Relaxed structures: Pm-3m YMg(100) on I4/m Ti5Te4(110)

8 cells of YMg(100) on 4 of Ti5Te4(110), with [001] along [1-1-1]; the film is strained by −2.5% and −4.9% in the plane and +5.3% along its normal. The learned potential PET-MAD placed the film on the substrate, for up to three pairs of terminations. DFT then relaxed up to 6 Å on each side of the interface, with the rest of the substrate held and the rest of the film rigid, and the same atoms of each slab alone.

The interface (32 Mg, 32 Te, 40 Ti and 32 Y atoms), relaxed in r2SCAN+rVV10:
136
Lattice="-1.8688 7.1785 0 -13.0818 -7.1785 0 0 0 43.2" pbc="T T F"
Te -11.214 -1.585 7.465
Te -7.476 -1.585 7.465
Te -3.739 -1.585 7.465
Te -1.87 5.594 7.465
Ti -13.084 0.383 7.989
Ti -9.346 0.383 7.989
Ti -5.609 0.383 7.989
Ti -1.871 0.383 7.989
Te -13.083 -4.78 8.247
Te -9.345 -4.78 8.247
Te -7.476 2.398 8.247
Te -3.739 2.398 8.247
Ti -13.081 -2.29 9.438
Ti -9.343 -2.29 9.438
Ti -5.606 -2.29 9.438
Ti -3.737 4.888 9.438
Ti -11.214 -0.035 9.952
Ti -7.476 -0.035 9.952
Ti -3.738 -0.035 9.952
Ti -1.87 7.144 9.952
Ti -11.212 -4.959 10.322
Ti -9.343 2.22 10.322
Ti -5.606 2.22 10.322
Ti -1.868 2.22 10.322
Te -11.213 -2.454 11.498
Te -7.476 -2.454 11.498
Te -5.607 4.725 11.498
Te -1.869 4.724 11.498
Ti -13.082 -0.454 12.113
Ti -9.344 -0.454 12.113
Ti -5.606 -0.454 12.113
Ti -1.869 -0.454 12.113
Te -13.082 -5.589 12.314
Te -11.213 1.59 12.314
Te -7.475 1.59 12.314
Te -3.738 1.59 12.314
Te -13.082 -1.59 14.646
Te -9.344 -1.59 14.646
Te -5.606 -1.59 14.646
Te -3.738 5.589 14.646
Ti -13.082 -6.724 14.847
Ti -11.213 0.455 14.847
Ti -7.475 0.455 14.847
Ti -3.738 0.455 14.847
Te -9.361 2.426 15.408
Te -11.219 -4.746 15.479
Te -5.591 2.434 15.468
Te -1.858 2.435 15.473
Ti -7.492 -2.252 16.551
Ti -11.24 -2.24 16.623
Ti -5.573 4.948 16.62
Ti -1.869 4.924 16.669
Ti -13.037 0.019 17.041
Ti -5.625 0.008 17.04
Ti -1.894 0.01 17.033
Ti -9.341 0.042 17.055
Ti -7.535 2.269 17.435
Ti -13.082 -4.907 17.528
Ti -9.299 -4.899 17.49
Ti -3.72 2.311 17.509
Te -9.315 -2.391 18.58
Te -5.662 -2.437 18.562
Te -13.066 -2.448 18.736
Te -3.769 4.78 18.741
Ti -1.795 6.76 19.002
Ti -11.171 -0.446 19.128
Ti -3.926 -0.447 19.147
Ti -7.462 -0.46 19.226
Te -5.652 1.686 19.376
Te -11.12 -5.584 19.502
Te -1.876 1.462 19.47
Te -9.287 1.62 19.535
Y -9.246 -3.65 21.339
Y -13.024 -4.291 21.427
Y -5.591 -2.326 21.612
Y -3.846 6.05 21.608
Y -13.34 -0.65 21.702
Y -3.59 2.325 21.69
Y -9.971 0.009 22.016
Y -6.761 1.103 22.067
Mg -10.55 -5.44 23.74
Mg -11.389 -2.313 23.691
Mg -1.837 4.303 23.677
Mg -7.853 -1.417 23.773
Mg -4.338 -0.23 23.756
Mg -0.862 0.846 23.772
Mg -8.964 2.685 23.779
Mg -5.435 3.615 23.808
Y -13.586 -0.654 25.7
Y -10.142 0.219 25.686
Y -6.673 1.148 25.701
Y -3.172 2.068 25.713
Y -3.994 5.676 25.789
Y -12.751 -4.215 25.862
Y -9.233 -3.334 25.89
Y -5.68 -2.386 25.872
Mg -10.49 -5.568 27.76
Mg -11.425 -1.978 27.76
Mg -7.921 -1.081 27.76
Mg -4.417 -0.184 27.76
Mg -0.912 0.714 27.76
Mg -8.855 2.508 27.76
Mg -5.351 3.406 27.76
Mg -1.847 4.303 27.76
Y -12.709 -4.222 29.762
Y -9.205 -3.324 29.762
Y -5.701 -2.427 29.762
Y -13.644 -0.632 29.762
Y -10.14 0.265 29.762
Y -6.636 1.162 29.762
Y -3.132 2.06 29.762
Y -4.066 5.649 29.762
Mg -10.488 -5.568 31.746
Mg -11.423 -1.979 31.746
Mg -7.919 -1.081 31.746
Mg -4.415 -0.184 31.746
Mg -0.91 0.713 31.746
Mg -8.853 2.508 31.746
Mg -5.349 3.405 31.746
Mg -1.845 4.302 31.746
Y -12.71 -4.223 33.751
Y -9.206 -3.326 33.751
Y -5.702 -2.428 33.751
Y -13.645 -0.634 33.751
Y -10.141 0.264 33.751
Y -6.637 1.161 33.751
Y -3.132 2.058 33.751
Y -4.067 5.648 33.751
Mg -10.49 -5.568 35.793
Mg -11.424 -1.979 35.793
Mg -7.92 -1.081 35.793
Mg -4.416 -0.184 35.793
Mg -0.912 0.713 35.793
Mg -8.854 2.508 35.793
Mg -5.35 3.405 35.793
Mg -1.846 4.303 35.793

The strained slab of Pm-3m YMg(100) alone (32 Mg and 32 Y atoms), relaxed in r2SCAN+rVV10:
64
Lattice="-1.8688 7.1785 0 -13.0818 -7.1785 0 0 0 28" pbc="T T F"
Y -12.739 -4.249 7.069
Y -9.235 -3.351 7.071
Y -5.732 -2.454 7.072
Y -13.676 -0.66 7.069
Y -10.171 0.238 7.068
Y -6.666 1.135 7.067
Y -3.161 2.033 7.068
Y -4.098 5.621 7.07
Mg -10.521 -5.596 8.973
Mg -11.455 -2.005 8.972
Mg -7.951 -1.106 8.973
Mg -4.448 -0.209 8.974
Mg -0.944 0.687 8.973
Mg -8.884 2.478 8.973
Mg -5.381 3.376 8.974
Mg -1.878 4.275 8.973
Y -12.739 -4.249 10.943
Y -9.235 -3.351 10.942
Y -5.732 -2.454 10.943
Y -13.675 -0.66 10.943
Y -10.171 0.237 10.944
Y -6.666 1.135 10.945
Y -3.161 2.033 10.945
Y -4.097 5.621 10.943
Mg -10.52 -5.595 12.94
Mg -11.455 -2.006 12.94
Mg -7.951 -1.108 12.94
Mg -4.447 -0.211 12.94
Mg -0.943 0.686 12.94
Mg -8.885 2.481 12.94
Mg -5.381 3.378 12.94
Mg -1.877 4.275 12.94
Y -12.74 -4.249 14.941
Y -9.236 -3.352 14.941
Y -5.731 -2.454 14.941
Y -13.674 -0.66 14.941
Y -10.17 0.238 14.941
Y -6.666 1.135 14.941
Y -3.162 2.032 14.941
Y -4.096 5.621 14.941
Mg -10.518 -5.595 16.925
Mg -11.453 -2.006 16.925
Mg -7.949 -1.109 16.925
Mg -4.445 -0.212 16.925
Mg -0.941 0.686 16.925
Mg -8.883 2.48 16.925
Mg -5.379 3.378 16.925
Mg -1.875 4.275 16.925
Y -12.74 -4.25 18.931
Y -9.236 -3.353 18.931
Y -5.732 -2.456 18.931
Y -13.675 -0.661 18.931
Y -10.171 0.236 18.931
Y -6.667 1.134 18.931
Y -3.163 2.031 18.931
Y -4.097 5.62 18.931
Mg -10.52 -5.595 20.973
Mg -11.454 -2.006 20.973
Mg -7.95 -1.109 20.973
Mg -4.446 -0.211 20.973
Mg -0.942 0.686 20.973
Mg -8.885 2.48 20.973
Mg -5.38 3.378 20.973
Mg -1.877 4.275 20.973

The interface (32 Mg, 32 Te, 40 Ti and 32 Y atoms), relaxed in r2SCAN+rVV10:
136
Lattice="-1.8688 7.1785 0 -13.0818 -7.1785 0 0 0 43.2" pbc="T T F"
Te -11.214 -1.585 7.557
Te -7.476 -1.585 7.557
Te -3.739 -1.585 7.557
Te -1.87 5.594 7.557
Ti -13.084 0.383 8.08
Ti -9.346 0.383 8.08
Ti -5.609 0.383 8.08
Ti -1.871 0.383 8.08
Te -13.083 -4.78 8.338
Te -9.345 -4.78 8.338
Te -7.476 2.398 8.338
Te -3.739 2.398 8.338
Ti -13.081 -2.29 9.53
Ti -9.343 -2.29 9.53
Ti -5.606 -2.29 9.53
Ti -3.737 4.888 9.53
Ti -11.214 -0.035 10.043
Ti -7.476 -0.035 10.043
Ti -3.738 -0.035 10.043
Ti -1.87 7.144 10.043
Ti -11.212 -4.959 10.414
Ti -9.343 2.22 10.414
Ti -5.606 2.22 10.414
Ti -1.868 2.22 10.414
Te -11.213 -2.454 11.59
Te -7.476 -2.454 11.59
Te -5.607 4.725 11.59
Te -1.869 4.724 11.59
Ti -13.082 -0.454 12.205
Ti -9.344 -0.454 12.205
Ti -5.606 -0.454 12.205
Ti -1.869 -0.454 12.205
Te -13.082 -5.589 12.406
Te -11.213 1.59 12.406
Te -7.475 1.59 12.406
Te -3.738 1.59 12.406
Te -13.082 -1.59 14.738
Te -9.344 -1.59 14.738
Te -5.606 -1.59 14.738
Te -3.738 5.589 14.738
Ti -13.082 -6.724 14.939
Ti -11.213 0.455 14.939
Ti -7.475 0.455 14.939
Ti -3.738 0.455 14.939
Te -1.879 2.422 15.535
Te -11.195 -4.747 15.568
Te -9.33 2.426 15.591
Te -5.615 2.421 15.558
Ti -11.233 -2.214 16.703
Ti -7.475 -2.224 16.724
Ti -5.616 4.941 16.691
Ti -1.848 4.945 16.68
Ti -13.103 -0.001 17.14
Ti -5.595 0.007 17.149
Ti -9.34 0.008 17.167
Ti -1.845 0.002 17.157
Ti -13.112 -4.874 17.547
Ti -9.31 -4.908 17.624
Ti -3.747 2.216 17.576
Ti -7.435 2.267 17.627
Te -13.102 -2.394 18.734
Te -9.38 -2.415 18.743
Te -5.589 -2.393 18.742
Te -3.711 4.723 18.687
Ti -7.527 -0.467 19.232
Ti -3.633 -0.459 19.266
Ti -11.244 -0.417 19.285
Ti -1.928 6.693 19.432
Te -11.265 -5.555 19.454
Te -1.848 1.677 19.544
Te -9.265 1.595 19.611
Te -5.559 1.551 19.625
Mg -6.697 3.627 21.427
Mg -9.19 -4.766 21.633
Mg -9.658 -1.588 21.601
Mg -3.315 4.422 21.603
Mg -13.03 -2.074 21.683
Mg -5.749 -0.604 21.664
Mg -2.277 0.279 21.929
Mg -12.21 -5.933 22.009
Y -8.315 0.964 23.186
Y -7.341 -2.634 23.639
Y -4.729 1.902 23.618
Y -3.748 -1.797 23.865
Y -11.673 -0.006 23.887
Y -1.242 2.804 23.92
Y -10.832 -3.508 23.98
Y -2.06 6.234 23.982
Mg -6.088 -0.313 25.644
Mg -9.392 -1.199 25.738
Mg -10.32 2.247 25.735
Mg -6.991 3.067 25.698
Mg -2.527 0.524 25.785
Mg -3.463 4.02 25.85
Mg -12.066 -5.8 25.856
Mg -12.986 -2.2 25.913
Y -10.777 -3.547 27.778
Y -7.273 -2.65 27.778
Y -3.769 -1.752 27.778
Y -11.712 0.042 27.778
Y -8.208 0.94 27.778
Y -4.704 1.837 27.778
Y -1.2 2.734 27.778
Y -2.134 6.323 27.778
Mg -12.062 -5.79 29.779
Mg -12.996 -2.201 29.779
Mg -9.492 -1.304 29.779
Mg -5.988 -0.406 29.779
Mg -2.484 0.491 29.779
Mg -10.427 2.286 29.779
Mg -6.923 3.183 29.779
Mg -3.419 4.08 29.779
Y -10.781 -3.546 31.765
Y -7.277 -2.649 31.765
Y -3.773 -1.752 31.765
Y -11.716 0.043 31.765
Y -8.212 0.94 31.765
Y -4.708 1.837 31.765
Y -1.204 2.735 31.765
Y -2.138 6.324 31.765
Mg -12.062 -5.788 33.758
Mg -12.996 -2.199 33.758
Mg -9.492 -1.302 33.758
Mg -5.988 -0.405 33.758
Mg -2.484 0.493 33.758
Mg -10.427 2.287 33.758
Mg -6.923 3.185 33.758
Mg -3.419 4.082 33.758
Y -10.779 -3.547 35.692
Y -7.275 -2.649 35.692
Y -3.771 -1.752 35.692
Y -11.713 0.043 35.692
Y -8.209 0.94 35.692
Y -4.705 1.837 35.692
Y -1.201 2.735 35.692
Y -2.136 6.324 35.692

The strained slab of Pm-3m YMg(100) alone (32 Mg and 32 Y atoms), relaxed in r2SCAN+rVV10:
64
Lattice="-1.8688 7.1785 0 -13.0818 -7.1785 0 0 0 28" pbc="T T F"
Mg -12.052 -5.787 6.962
Mg -12.986 -2.197 6.962
Mg -9.482 -1.3 6.962
Mg -5.978 -0.403 6.962
Mg -2.474 0.495 6.962
Mg -10.416 2.289 6.962
Mg -6.912 3.186 6.962
Mg -3.408 4.084 6.962
Y -10.767 -3.544 9.052
Y -7.263 -2.646 9.052
Y -3.759 -1.749 9.052
Y -11.701 0.046 9.052
Y -8.197 0.943 9.052
Y -4.693 1.84 9.052
Y -1.189 2.738 9.052
Y -2.124 6.327 9.052
Mg -12.052 -5.787 11.067
Mg -12.986 -2.198 11.067
Mg -9.482 -1.3 11.067
Mg -5.978 -0.403 11.067
Mg -2.474 0.494 11.067
Mg -10.416 2.289 11.067
Mg -6.912 3.186 11.067
Mg -3.408 4.084 11.067
Y -10.767 -3.544 13.059
Y -7.263 -2.646 13.059
Y -3.759 -1.749 13.059
Y -11.702 0.046 13.059
Y -8.198 0.943 13.059
Y -4.693 1.84 13.059
Y -1.19 2.738 13.059
Y -2.124 6.327 13.059
Mg -12.052 -5.787 15.06
Mg -12.986 -2.198 15.06
Mg -9.482 -1.3 15.06
Mg -5.978 -0.403 15.06
Mg -2.474 0.494 15.06
Mg -10.417 2.289 15.06
Mg -6.913 3.186 15.06
Mg -3.409 4.084 15.06
Y -10.771 -3.543 17.046
Y -7.267 -2.646 17.046
Y -3.763 -1.748 17.046
Y -11.706 0.046 17.046
Y -8.202 0.944 17.046
Y -4.698 1.841 17.046
Y -1.193 2.738 17.046
Y -2.128 6.327 17.046
Mg -12.052 -5.785 19.039
Mg -12.986 -2.196 19.039
Mg -9.482 -1.298 19.039
Mg -5.978 -0.401 19.039
Mg -2.474 0.496 19.039
Mg -10.417 2.291 19.039
Mg -6.913 3.188 19.039
Mg -3.409 4.085 19.039
Y -10.769 -3.543 20.973
Y -7.265 -2.646 20.973
Y -3.761 -1.749 20.973
Y -11.703 0.046 20.973
Y -8.199 0.943 20.973
Y -4.695 1.841 20.973
Y -1.191 2.738 20.973
Y -2.126 6.327 20.973
